Relaxed point defects in Ta3O6N (Cm)

Each is one defect in a periodic cell, named by the atoms that it adds and removes. Nearby atoms may have rearranged, and its site needn't be the most stable one. Unless it was free, the lattice is the bulk crystal's, which may come from another functional.

Hf in place of one Ta atom (HfN9O54Ta26, charge +1), loosely relaxed in r2SCAN:
90
Lattice="0 11.564 0 -10.3618 5.782 0.0003 -5.9618 0 10.3267" pbc="T T T"
Ta -3.995 3.844 0.002
Ta -0.079 3.856 0.009
Ta -3.996 7.722 0.003
Ta -0.08 7.71 0.01
O -9.978 11.565 0.006
Ta -3.995 11.565 0.009
O -10.044 7.759 0.096
Ta -7.789 11.563 0.077
O -10.047 15.371 0.093
Hf -0.217 11.565 0.252
O -3.734 3.823 1.815
O -7.927 4.011 1.814
O -7.923 7.55 1.815
O -3.734 7.745 1.816
O -3.65 11.564 1.806
O -10.478 9.704 1.925
O -7.914 11.564 1.902
O -10.477 13.428 1.925
O -10.615 5.784 2.144
O -5.875 11.571 3.641
O -5.876 3.861 3.659
O -5.876 7.721 3.66
O -3.883 1.927 3.776
Ta -7.706 3.868 3.772
Ta -3.893 3.858 3.835
O -3.891 5.783 3.752
Ta -7.705 7.694 3.772
Ta -3.893 7.708 3.835
Ta -10.45 9.644 3.842
O -8.189 9.628 3.79
O -3.882 9.64 3.78
Ta -3.888 11.565 3.809
Ta -10.45 13.494 3.843
O -8.189 13.5 3.79
O -8.224 5.782 3.863
O -9.934 7.721 3.914
O -9.899 11.567 3.941
Ta -7.688 11.562 3.88
O -9.935 15.413 3.916
Ta -10.481 5.787 4.004
O -12.276 9.636 4.009
O -12.276 13.482 4.009
O -12.316 5.78 4.235
O -7.642 3.856 5.749
O -7.642 7.707 5.75
O -4.064 3.88 5.827
O -4.064 7.684 5.827
O -10.198 9.616 5.82
O -7.575 11.564 5.847
O -4.242 11.567 5.771
O -10.199 13.515 5.82
O -10.134 5.787 5.919
Ta -14.095 5.78 7.523
Ta -7.696 3.858 7.598
Ta -7.696 7.7 7.598
Ta -10.427 9.608 7.636
Ta -10.427 13.521 7.637
Ta -10.326 5.783 7.738
Ta -14.305 9.654 7.669
Ta -7.835 11.562 7.72
Ta -14.306 13.471 7.668
O -12.174 5.775 7.844
O -8.113 5.78 7.781
O -8.033 9.641 7.777
O -12.237 9.686 7.779
O -12.238 13.442 7.78
O -8.038 13.486 7.774
N -9.811 11.564 7.977
N -9.849 3.841 8.088
O -13.98 7.746 8.076
N -9.849 7.725 8.089
O -13.988 15.381 8.074
N -5.864 3.866 8.186
N -5.864 7.701 8.186
O -14.081 11.563 8.179
N -5.365 11.569 8.568
N -14.586 5.783 9.655
O -7.988 11.565 9.827
O -7.916 3.842 9.93
O -9.981 5.782 9.922
O -7.916 7.707 9.93
O -10.047 9.651 9.87
O -10.048 13.478 9.869
N -14.209 9.619 10.006
N -14.21 13.508 10.007
O -11.914 3.919 10.237
O -11.912 7.645 10.237
Ta -13.804 7.735 10.283
O -11.878 11.567 10.273
Ta -13.805 15.391 10.284

Hf in place of one Ta atom (HfN9O54Ta26, charge +3), loosely relaxed in r2SCAN:
90
Lattice="0 11.564 0 -10.3618 5.782 0.0003 -5.9618 0 10.3267" pbc="T T T"
Ta -3.974 3.846 0.008
Ta -0.092 3.858 0.045
O -10.048 7.723 0.024
Ta -3.978 7.718 0.009
Ta -0.093 7.712 0.044
Ta -7.808 7.798 0.011
Ta -3.994 11.565 0.003
Ta -7.805 15.329 0.01
O -10.054 15.408 0.03
Ta -7.78 11.564 0.065
Hf -0.278 11.566 0.304
O -3.737 3.818 1.811
O -7.94 3.932 1.828
O -7.936 7.635 1.829
O -3.744 7.746 1.812
O -3.597 11.563 1.783
O -10.457 9.649 1.928
O -7.918 11.562 1.881
O -10.458 13.478 1.928
O -10.738 5.79 2.171
O -5.877 3.852 3.647
O -5.858 11.57 3.637
O -3.88 5.782 3.744
O -5.878 7.726 3.652
O -3.858 1.923 3.758
Ta -7.701 3.862 3.806
Ta -3.895 3.858 3.822
O -8.212 5.782 3.815
Ta -7.702 7.698 3.809
Ta -3.896 7.707 3.824
O -8.196 9.632 3.804
O -3.855 9.642 3.757
Ta -3.874 11.564 3.777
O -8.197 13.496 3.802
O -9.931 7.714 3.929
Ta -10.451 9.64 3.87
O -9.918 11.566 3.927
Ta -7.679 11.562 3.851
Ta -10.452 13.495 3.869
O -9.934 15.42 3.93
Ta -10.492 5.786 4.03
O -12.276 9.636 4.006
O -12.277 13.479 4.004
O -12.314 5.78 4.332
O -7.618 3.861 5.765
O -4.098 3.874 5.812
O -7.619 7.702 5.767
O -4.097 7.693 5.815
O -10.226 9.597 5.844
O -7.648 11.565 5.803
O -4.243 11.562 5.759
O -10.229 13.533 5.844
O -10.002 5.789 5.908
Ta -13.93 5.784 7.422
Ta -7.678 3.841 7.608
Ta -7.681 7.72 7.609
Ta -14.333 9.658 7.637
Ta -8.083 11.564 7.627
Ta -14.336 13.473 7.64
O -12.083 5.763 7.71
Ta -10.219 5.782 7.714
Ta -10.494 9.551 7.654
Ta -10.495 13.579 7.654
O -8.058 5.78 7.818
O -12.305 9.541 7.8
O -8.037 9.652 7.784
O -8.038 13.476 7.782
O -12.306 13.598 7.803
N -9.979 11.565 7.928
O -14.099 7.665 8.047
N -9.816 3.844 8.086
N -9.818 7.721 8.087
O -14.074 11.565 8.133
O -14.107 15.463 8.056
N -5.853 3.835 8.212
N -5.856 7.732 8.214
N -15.391 5.781 8.824
O -7.994 11.566 9.731
N -14.491 5.782 9.79
O -10.053 9.653 9.847
O -10.051 13.476 9.845
O -7.914 3.833 9.944
O -9.976 5.781 9.92
O -7.917 7.719 9.946
N -14.205 9.628 9.998
N -14.207 13.5 10
O -11.903 3.896 10.214
O -11.905 7.663 10.207
O -15.952 11.565 10.325
O -11.875 11.57 10.265

Hf in place of one Ta atom (HfN9O54Ta26, atomic moments summing to 0.7 μB), loosely relaxed in r2SCAN:
90
Lattice="0 11.564 0 -10.3618 5.782 0.0003 -5.9618 0 10.3267" pbc="T T T"
Ta -3.926 3.846 0.009
Ta -0.027 3.854 0.017
O -10.034 7.701 0.025
Ta -7.747 7.721 0.03
Ta -3.927 7.714 0.008
Ta -0.027 7.712 0.019
O -10.05 11.563 0.016
Hf -3.937 11.562 0.023
O -10.035 15.425 0.024
Ta -7.747 15.401 0.03
Ta -7.756 11.561 0.06
Ta -0.062 11.565 0.072
O -3.709 3.83 1.845
O -3.709 7.729 1.844
O -7.918 3.87 1.87
O -10.515 5.781 1.937
O -7.916 7.686 1.87
O -10.471 9.632 1.916
O -7.941 11.561 1.901
O -3.624 11.564 1.928
O -10.472 13.492 1.917
O -5.867 3.854 3.674
O -5.866 7.716 3.674
O -5.865 11.566 3.686
Ta -7.689 3.849 3.823
O -8.198 5.778 3.822
Ta -7.689 7.703 3.823
O -8.2 9.631 3.827
Ta -7.683 11.558 3.84
Ta -3.871 11.562 3.802
O -8.2 13.489 3.827
O -3.907 1.931 3.941
Ta -3.882 3.848 3.854
Ta -10.444 5.782 3.898
O -3.908 5.779 3.872
O -9.923 7.704 3.871
Ta -3.882 7.711 3.854
Ta -10.443 9.638 3.863
O -3.905 9.628 3.939
O -9.932 11.562 3.9
Ta -10.443 13.49 3.865
O -9.924 15.421 3.872
O -12.271 9.629 3.98
O -12.271 13.478 3.982
O -12.258 5.773 4.073
O -7.656 3.853 5.769
O -10.207 5.783 5.836
O -7.655 7.702 5.769
O -10.259 9.6 5.822
O -7.642 11.562 5.79
O -10.257 13.525 5.823
O -4.035 3.882 5.866
O -4.037 7.678 5.865
O -4.055 11.562 5.869
Ta -7.719 3.846 7.632
Ta -7.719 7.706 7.632
Ta -14.229 5.778 7.664
Ta -10.392 5.78 7.676
O -8.127 5.778 7.739
Ta -14.306 9.64 7.701
Ta -10.42 9.616 7.673
O -8.139 9.637 7.732
Ta -7.699 11.558 7.659
Ta -14.308 13.481 7.7
Ta -10.422 13.508 7.675
O -8.136 13.482 7.736
O -12.229 5.777 7.828
O -12.25 9.641 7.838
O -12.251 13.48 7.837
N -9.872 11.562 8.029
N -9.869 3.862 8.076
N -9.869 7.697 8.077
N -5.874 3.845 8.182
O -14.067 7.709 8.17
N -5.874 7.721 8.182
O -14.096 11.561 8.19
N -5.827 11.559 8.171
O -14.07 15.412 8.17
O -7.89 3.845 9.907
O -9.98 5.779 9.896
O -7.89 7.703 9.907
O -10.019 9.587 9.867
O -7.856 11.557 9.857
O -10.021 13.536 9.867
N -14.276 5.78 9.987
N -14.242 9.628 10.02
N -14.243 13.495 10.021
O -11.859 3.892 10.292
O -11.858 7.669 10.291
O -11.902 11.56 10.294

Hf in place of one Ta atom (HfN9O54Ta26, charge +2, atomic moments summing to 0.7 μB), loosely relaxed in r2SCAN:
90
Lattice="0 11.564 0 -10.3618 5.782 0.0003 -5.9618 0 10.3267" pbc="T T T"
Ta -3.974 3.845 0.008
Ta -0.075 3.854 0.027
Ta -3.976 7.721 0.01
Ta -0.075 7.716 0.028
O -9.982 11.565 0.001
Ta -3.997 11.565 0.014
O -10.051 7.737 0.062
Ta -7.788 11.563 0.061
O -10.054 15.394 0.063
Hf -0.248 11.566 0.285
O -3.732 3.812 1.815
O -7.932 3.978 1.82
O -7.928 7.586 1.821
O -3.737 7.753 1.816
O -3.627 11.564 1.799
O -10.47 9.679 1.926
O -7.912 11.563 1.886
O -10.47 13.451 1.927
O -10.699 5.784 2.16
O -5.878 3.855 3.651
O -3.89 5.783 3.741
O -5.878 7.724 3.654
O -5.865 11.57 3.66
O -3.875 1.924 3.771
Ta -7.705 3.863 3.787
Ta -3.896 3.858 3.832
O -8.221 5.782 3.84
Ta -7.705 7.697 3.789
Ta -3.897 7.707 3.834
O -8.196 9.629 3.792
O -3.873 9.641 3.77
Ta -3.878 11.564 3.803
O -8.196 13.498 3.791
O -9.933 7.716 3.918
Ta -10.454 9.642 3.853
O -9.915 11.566 3.936
Ta -7.686 11.562 3.855
Ta -10.454 13.494 3.854
O -9.935 15.417 3.921
Ta -10.484 5.786 4.016
O -12.279 9.635 4.007
O -12.279 13.48 4.007
O -12.313 5.78 4.289
O -7.631 3.857 5.754
O -4.082 3.882 5.82
O -7.632 7.706 5.755
O -4.083 7.684 5.821
O -10.219 9.596 5.834
O -7.647 11.565 5.814
O -4.209 11.563 5.779
O -10.219 13.532 5.834
O -10.07 5.788 5.915
Ta -13.959 5.783 7.482
Ta -7.685 3.847 7.599
Ta -7.685 7.713 7.601
Ta -10.476 9.566 7.646
Ta -10.476 13.564 7.647
Ta -10.243 5.782 7.729
Ta -14.33 9.655 7.657
Ta -8.023 11.563 7.656
Ta -14.331 13.475 7.658
O -12.099 5.768 7.807
O -8.078 5.781 7.799
O -12.282 9.601 7.793
O -8.026 9.648 7.784
O -12.282 13.531 7.795
O -8.028 13.479 7.783
N -9.93 11.564 7.936
O -14.05 7.699 8.044
N -9.826 3.843 8.088
N -9.828 7.723 8.089
O -14.054 15.428 8.051
N -5.864 3.855 8.196
N -5.864 7.716 8.197
O -14.078 11.565 8.153
N -5.17 11.564 8.726
N -14.513 5.783 9.718
O -7.992 11.566 9.766
O -7.91 3.837 9.936
O -9.964 5.782 9.93
O -7.912 7.714 9.936
O -10.048 9.655 9.853
O -10.046 13.475 9.851
N -14.208 9.619 9.999
N -14.21 13.508 10.001
O -11.903 3.911 10.223
O -11.903 7.653 10.218
Ta -13.782 7.752 10.312
O -11.876 11.569 10.264
Ta -13.781 15.375 10.31

Hf in place of one Ta atom (HfN24O144Ta71, charge -1), relaxed in r2SCAN:
240
Lattice="5.9618 -7.7093 -10.3267 5.9618 7.7093 -10.3267 14.7617 0 10.3261" pbc="T T T"
O 11.77 -0.001 -18.671
Ta 11.823 0 -16.807
O 14.074 0 -16.815
O 9.99 0 -16.609
O 14.617 -1.933 -14.876
O 14.617 1.932 -14.876
O 12.031 0 -14.807
Ta 7.97 -3.853 -12.951
Ta 11.855 -3.855 -12.995
Ta 14.541 -1.928 -13.018
Ta 7.967 0 -12.956
Ta 11.851 0 -12.983
Ta 14.541 1.926 -13.018
Ta 7.97 3.852 -12.951
Ta 11.855 3.854 -12.995
O 14.132 0 -12.92
O 10.027 -3.845 -12.825
O 10.02 0 -12.817
O 10.027 3.845 -12.825
N 12.398 -1.93 -12.551
N 22.712 0 -12.58
N 12.398 1.929 -12.551
O 8.194 -1.923 -12.487
N 16.399 -1.929 -12.475
O 18.548 0 -12.483
O 8.194 1.923 -12.487
N 16.399 1.93 -12.475
O 24.7 -0.001 -10.806
O 12.316 -3.854 -10.736
N 8.072 -3.84 -10.664
O 14.406 -1.931 -10.744
N 18.418 -1.929 -10.651
N 8.06 0 -10.658
O 12.319 -0.001 -10.727
O 14.406 1.928 -10.744
N 18.418 1.929 -10.651
N 8.072 3.84 -10.664
O 12.316 3.853 -10.736
O 10.454 -5.769 -10.364
O 10.456 -1.924 -10.358
O 20.797 -0.001 -10.37
O 10.456 1.922 -10.357
O 10.454 5.768 -10.363
Ta 8.59 -5.792 -10.293
O 6.367 -5.74 -10.285
Ta 5.968 -3.859 -10.326
O 6.324 -1.921 -10.306
Ta 8.603 -1.925 -10.294
Ta 12.418 -1.929 -10.317
Ta 16.322 -1.927 -10.325
Ta 5.967 0.001 -10.326
O 16.665 0 -10.308
Ta 18.957 0 -10.29
Ta 22.78 0 -10.324
Hf 26.658 0 -10.317
O 6.323 1.921 -10.306
Ta 8.603 1.925 -10.293
Ta 12.418 1.929 -10.317
Ta 16.322 1.929 -10.325
Ta 5.967 3.86 -10.326
O 6.365 5.74 -10.286
Ta 8.591 5.792 -10.293
O 12.615 -5.783 -8.484
O 18.78 -3.853 -8.451
O 8.43 -1.926 -8.45
O 12.621 -1.929 -8.481
O 22.979 0 -8.487
O 8.43 1.925 -8.45
O 12.621 1.93 -8.481
O 18.78 3.853 -8.451
O 12.616 5.783 -8.484
O 8.44 -5.79 -8.445
O 5.832 -3.829 -8.414
O 16.2 -1.926 -8.419
O 5.846 0 -8.42
O 18.777 0 -8.45
O 16.2 1.927 -8.419
O 5.833 3.831 -8.414
O 8.438 5.789 -8.445
O 10.452 -5.782 -6.622
O 20.811 -3.857 -6.634
O 10.454 -1.927 -6.631
O 20.81 0 -6.633
O 10.454 1.928 -6.63
O 20.811 3.858 -6.634
O 10.452 5.782 -6.623
Ta 8.622 -5.786 -6.5
Ta 12.431 -5.782 -6.474
Ta 16.231 -5.781 -6.487
Ta 5.873 -3.855 -6.486
O 8.114 -3.853 -6.507
O 12.419 -3.854 -6.479
O 16.75 -3.854 -6.464
Ta 18.987 -3.856 -6.501
O 6.4 -1.926 -6.456
Ta 8.626 -1.929 -6.503
Ta 12.436 -1.928 -6.471
Ta 16.234 -1.927 -6.484
O 18.471 -1.927 -6.506
O 22.77 -1.928 -6.491
Ta 5.877 0 -6.485
O 8.117 0 -6.507
O 12.419 0 -6.479
O 16.75 0 -6.46
Ta 18.988 0 -6.501
Ta 22.804 0 -6.471
O 6.399 1.925 -6.456
Ta 8.626 1.928 -6.503
Ta 12.436 1.927 -6.471
Ta 16.234 1.927 -6.484
O 18.471 1.928 -6.506
O 22.769 1.928 -6.491
Ta 5.873 3.856 -6.486
O 8.114 3.853 -6.507
O 12.418 3.854 -6.479
O 16.75 3.853 -6.464
Ta 18.987 3.855 -6.501
Ta 8.622 5.785 -6.501
Ta 12.431 5.782 -6.474
Ta 16.231 5.782 -6.487
O 6.4 -5.773 -6.438
O 4.05 0 -6.353
O 6.4 5.772 -6.437
O 14.404 -5.782 -6.347
O 4.044 -3.86 -6.338
O 14.407 -1.927 -6.341
O 14.407 1.927 -6.341
O 4.044 3.86 -6.339
O 14.404 5.781 -6.347
O 19.005 -3.853 -4.556
O 8.653 -1.928 -4.555
O 19.004 0 -4.555
O 8.653 1.926 -4.555
O 19.005 3.852 -4.556
O 12.288 -5.782 -4.472
O 16.402 -5.773 -4.516
O 22.648 -3.85 -4.475
O 6.055 -3.842 -4.508
O 12.289 -1.927 -4.47
O 16.41 -1.927 -4.51
O 6.066 0 -4.515
O 22.622 0 -4.473
O 12.289 1.926 -4.47
O 16.41 1.927 -4.51
O 6.055 3.842 -4.508
O 22.648 3.85 -4.475
O 12.287 5.781 -4.472
O 16.402 5.773 -4.516
Ta 16.242 -5.783 -2.672
Ta 18.939 -3.857 -2.691
Ta 8.58 -1.929 -2.693
Ta 16.251 -1.927 -2.666
Ta 5.896 -0.001 -2.673
Ta 18.94 -0.001 -2.691
Ta 8.58 1.926 -2.693
Ta 16.251 1.927 -2.666
Ta 18.939 3.855 -2.691
Ta 16.242 5.783 -2.672
Ta 12.367 -5.781 -2.626
O 18.51 -5.78 -2.612
O 8.168 -3.854 -2.602
Ta 12.369 -1.927 -2.624
O 18.521 -1.927 -2.605
Ta 2.002 0 -2.619
O 8.174 0 -2.604
Ta 12.369 1.926 -2.624
O 18.521 1.927 -2.605
O 8.168 3.854 -2.602
Ta 12.366 5.781 -2.626
O 18.511 5.779 -2.612
O 14.413 -5.77 -2.495
O 14.422 -1.926 -2.491
O 4.077 0 -2.516
O 14.422 1.927 -2.491
O 14.413 5.771 -2.495
O 12.586 -3.852 -2.153
N 16.789 -3.851 -2.23
N 20.797 -3.848 -2.156
O 2.234 -1.936 -2.168
N 6.435 -1.928 -2.231
N 10.438 -1.926 -2.151
O 12.59 0 -2.153
N 16.79 0 -2.23
N 20.795 0 -2.153
O 2.235 1.936 -2.168
N 6.435 1.928 -2.231
N 10.438 1.927 -2.151
N 20.796 3.848 -2.156
O 12.586 3.853 -2.153
N 16.789 3.851 -2.23
O 16.687 -5.779 -0.416
O 18.803 -3.863 -0.423
O 8.442 -1.928 -0.421
O 16.708 -1.927 -0.41
N 2.161 0 -0.36
O 6.349 -0.001 -0.412
O 18.805 -0.001 -0.421
O 8.441 1.926 -0.421
O 16.708 1.926 -0.41
O 18.803 3.861 -0.423
O 16.687 5.778 -0.416
N 12.456 -1.926 -0.324
N 12.456 1.926 -0.324
O 10.707 -3.853 0.02
Ta 12.999 -3.852 0.037
Ta 16.817 -3.857 0.003
O 14.846 -3.846 -0.031
Ta 6.444 -1.927 0.007
Ta 10.355 -1.926 -0.001
O 10.707 0 0.019
Ta 13 0 0.039
O 14.849 -0.001 -0.031
Ta 16.818 0 0.01
Ta 6.444 1.927 0.007
Ta 10.355 1.928 -0.001
O 14.846 3.845 -0.031
O 10.707 3.854 0.02
Ta 12.999 3.853 0.037
Ta 16.817 3.857 0.003
O 17.017 -3.858 1.839
O 17.018 0 1.841
O 17.017 3.859 1.839
O 10.236 -1.928 1.904
O 12.817 0 1.875
O 10.236 1.929 1.904
O 14.851 0 3.695
O 12.506 -1.929 3.816
O 16.815 -1.929 3.836
O 6.457 0 3.848
Ta 13.025 0 3.83
O 12.506 1.929 3.817
O 16.815 1.929 3.836
Ta 16.837 -3.855 3.856
O 10.784 0 3.861
Ta 16.838 0 3.866
Ta 16.837 3.855 3.856
O 13.012 -0.001 5.761
O 16.719 0 5.845
Ta 12.979 -0.001 7.639
N 14.837 0.001 8.105

B in place of one N atom (BN8O54Ta27), loosely relaxed in r2SCAN:
90
Lattice="0 11.564 0 -10.3618 5.782 0.0003 -5.9618 0 10.3267" pbc="T T T"
Ta -3.918 3.867 0.027
O -5.864 7.731 0.003
Ta -3.92 7.702 0.027
Ta -10.358 9.62 0.003
O -5.892 11.57 0.028
Ta -10.358 13.512 0.006
Ta -7.727 7.758 0.106
Ta -7.74 11.562 0.06
Ta -7.726 15.368 0.106
O -10.408 5.783 1.766
O -3.697 11.564 1.76
O -3.719 3.745 1.872
O -7.888 3.815 1.924
O -7.892 7.748 1.924
O -3.716 7.819 1.873
O -10.481 9.646 1.9
O -7.938 11.563 1.903
O -10.48 13.484 1.903
Ta -10.429 5.783 3.602
Ta -3.845 11.562 3.595
O -5.859 3.828 3.723
O -5.86 7.744 3.721
O -5.849 11.567 3.694
O -8.179 5.78 3.787
O -9.911 7.715 3.816
Ta -10.443 9.632 3.826
Ta -7.68 11.56 3.828
Ta -10.443 13.499 3.83
O -9.913 15.415 3.816
Ta -7.692 3.849 3.878
Ta -3.881 3.835 3.877
O -12.269 5.775 3.924
O -3.897 5.78 3.861
Ta -7.693 7.707 3.879
Ta -3.883 7.724 3.876
O -8.205 9.639 3.856
O -9.939 11.564 3.883
O -8.206 13.486 3.856
O -12.277 9.604 3.951
O -12.278 13.508 3.957
O -3.898 1.861 4.053
O -3.898 9.7 4.053
O -10.16 5.784 5.681
O -7.675 3.871 5.804
O -7.675 7.692 5.805
O -10.322 9.591 5.806
O -7.73 11.564 5.768
O -10.315 13.541 5.809
O -3.999 3.889 5.874
O -4.004 7.672 5.873
O -4.999 11.561 6.667
Ta -10.247 5.784 7.48
O -12.097 5.787 7.649
Ta -10.447 9.563 7.643
Ta -7.912 11.562 7.605
Ta -10.448 13.568 7.645
Ta -7.706 3.826 7.677
O -8.105 5.782 7.743
Ta -7.705 7.735 7.678
Ta -14.285 9.64 7.716
O -8.276 9.608 7.694
Ta -14.287 13.481 7.715
O -8.27 13.518 7.698
B -5.776 11.559 7.819
O -12.26 9.658 7.878
O -12.26 13.464 7.872
Ta -13.978 5.778 8.004
N -9.898 3.896 8.103
N -9.898 7.671 8.104
N -9.994 11.565 8.088
N -5.858 3.825 8.162
O -13.946 7.748 8.214
N -5.857 7.754 8.164
O -14.082 11.563 8.195
O -13.939 15.376 8.212
O -7.876 3.807 9.897
O -7.876 7.743 9.897
O -9.99 9.627 9.881
O -7.922 11.558 9.859
Ta -5.962 11.565 9.949
O -9.988 13.503 9.878
N -14.09 5.78 10.039
O -9.916 5.783 10.044
N -14.22 9.654 10.037
N -14.222 13.471 10.037
Ta -9.904 11.566 10.157
O -11.826 3.831 10.325
O -15.917 7.722 10.256
O -15.993 11.565 10.303
O -15.917 15.408 10.259

B in place of one N atom (BN8O54Ta27, charge +2), loosely relaxed in r2SCAN:
90
Lattice="0 11.564 0 -10.3618 5.782 0.0003 -5.9618 0 10.3267" pbc="T T T"
Ta -0.014 7.708 0.007
Ta -7.713 11.509 0.004
O -10 11.57 0.004
B -8.64 5.856 1.548
O -3.703 3.849 1.819
O -7.947 4.569 1.82
O -3.733 7.718 1.817
O -7.896 11.545 1.84
O -3.757 11.576 1.784
O -10.057 5.802 1.931
O -7.984 7.121 1.89
O -10.472 9.57 1.883
O -10.483 13.555 1.891
O -5.901 3.834 3.568
O -5.897 7.768 3.613
O -12.254 5.789 3.743
O -8.201 9.617 3.705
O -5.877 11.583 3.687
O -8.194 13.535 3.677
Ta -3.911 3.852 3.821
Ta -3.906 7.71 3.812
Ta -10.471 9.654 3.828
O -9.931 11.578 3.823
Ta -7.703 11.575 3.76
Ta -3.896 11.563 3.76
Ta -10.468 13.507 3.836
O -3.911 1.936 3.868
Ta -7.7 3.879 3.878
Ta -10.448 5.802 3.919
O -3.962 5.793 3.858
O -9.929 7.723 3.894
Ta -7.696 7.72 3.903
O -3.906 9.646 3.854
O -12.294 9.665 3.95
O -9.914 15.429 3.862
O -12.292 13.481 3.959
O -8.22 5.795 4.067
O -7.733 11.565 5.72
O -7.604 3.796 5.763
O -4.073 3.889 5.832
O -10.404 5.767 5.838
O -4.069 7.721 5.844
O -7.615 7.782 5.797
O -10.257 9.642 5.791
O -3.896 11.564 5.775
O -10.243 13.504 5.793
Ta -14.269 5.79 7.607
Ta -10.438 9.627 7.632
Ta -7.765 11.557 7.569
Ta -10.435 13.501 7.636
Ta -7.717 3.848 7.652
Ta -10.441 5.773 7.702
O -8.159 5.781 7.658
Ta -7.726 7.71 7.677
Ta -14.304 9.645 7.662
O -8.168 9.635 7.729
Ta -14.302 13.488 7.664
O -8.144 13.484 7.717
O -12.271 9.637 7.807
O -12.268 13.507 7.801
O -12.27 5.773 7.924
N -9.888 3.849 8.077
O -14.102 7.705 8.089
N -9.9 7.703 8.087
N -5.861 11.521 8.083
N -9.882 11.561 8.055
N -5.866 3.863 8.171
N -5.861 7.749 8.201
O -14.105 11.583 8.185
O -14.061 15.441 8.205
O -7.874 3.84 9.879
O -9.97 5.767 9.887
O -7.891 7.7 9.904
O -10.043 9.618 9.888
O -7.88 11.545 9.927
O -10.017 13.489 9.877
N -14.207 9.559 10.042
Ta -5.932 11.554 10.111
N -14.179 13.534 10.098
Ta -13.788 7.521 10.211
O -15.949 7.673 10.237
O -11.844 11.541 10.228
Ta -13.717 15.432 10.245
Ta -9.867 3.844 10.319
O -11.873 3.895 10.31
O -11.922 7.553 10.304
Ta -9.947 7.703 10.318
Ta -16.297 9.634 10.323
Ta -9.876 11.559 10.274
O -15.893 15.451 10.31

B in place of one N atom (BN8O54Ta27, charge +4), loosely relaxed in r2SCAN:
90
Lattice="0 11.564 0 -10.3618 5.782 0.0003 -5.9618 0 10.3267" pbc="T T T"
Ta -10.344 5.785 0.042
Ta -3.903 3.875 0.054
O -10.045 7.72 0.056
Ta -7.716 7.72 0.066
Ta -3.904 7.693 0.054
O -10.011 11.566 0.054
Ta -3.929 11.566 0.076
O -10.044 15.411 0.058
Ta -7.715 15.408 0.066
O -3.661 3.843 1.849
O -3.662 7.723 1.849
O -7.922 3.833 1.902
O -10.474 5.786 1.926
O -7.923 7.729 1.901
O -10.543 9.7 1.926
O -7.837 11.563 1.884
O -3.734 11.565 1.868
O -10.543 13.435 1.925
O -5.834 3.893 3.722
O -5.833 7.688 3.719
Ta -10.454 9.559 3.745
Ta -10.453 13.575 3.743
O -3.908 1.92 3.79
Ta -7.646 3.86 3.835
O -8.198 5.782 3.844
O -3.79 5.781 3.798
Ta -7.645 7.702 3.834
O -8.223 9.645 3.837
O -3.907 9.641 3.791
Ta -7.64 11.563 3.757
O -8.224 13.482 3.835
Ta -3.853 3.841 3.894
Ta -10.43 5.785 3.865
Ta -3.851 7.705 3.894
O -5.858 11.572 3.948
Ta -3.835 11.555 3.933
O -12.25 5.777 3.988
O -9.931 7.72 3.963
O -9.904 11.566 4.033
O -9.931 15.413 3.963
O -12.236 9.527 4.109
O -12.235 13.592 4.109
B -9.687 11.566 5.562
O -7.69 3.803 5.783
O -10.288 5.787 5.828
O -7.685 7.755 5.782
O -8.205 11.565 5.785
O -4.035 3.849 5.87
O -4.033 7.716 5.871
O -10.261 10.294 5.948
O -3.936 11.564 5.895
O -10.257 12.84 5.948
Ta -7.755 3.845 7.63
Ta -7.753 7.712 7.629
Ta -14.245 5.782 7.736
Ta -10.435 5.785 7.654
O -8.177 5.781 7.717
Ta -14.301 9.63 7.707
O -8.216 9.676 7.73
O -8.215 13.448 7.734
Ta -14.299 13.499 7.708
Ta -10.428 9.626 7.805
Ta -7.692 11.561 7.757
Ta -10.426 13.506 7.805
O -12.248 5.774 7.91
O -12.25 9.657 7.853
O -12.248 13.458 7.857
N -9.919 3.83 8.025
N -9.919 7.738 8.026
N -5.867 11.564 8.125
N -5.894 3.865 8.189
O -14.083 7.715 8.202
N -5.893 7.709 8.189
O -14.094 11.563 8.2
O -14.083 15.412 8.203
O -10.004 9.668 9.844
O -7.911 11.559 9.828
O -10.005 13.461 9.844
O -7.911 3.814 9.874
O -9.963 5.783 9.91
O -7.911 7.737 9.874
N -14.254 5.782 10.033
N -14.239 9.636 10.019
N -14.238 13.491 10.019
O -11.834 11.561 10.242
O -11.826 3.837 10.314
Ta -5.972 3.86 10.255
O -11.826 7.729 10.313
Ta -5.972 7.711 10.254
Ta -13.688 11.564 10.325
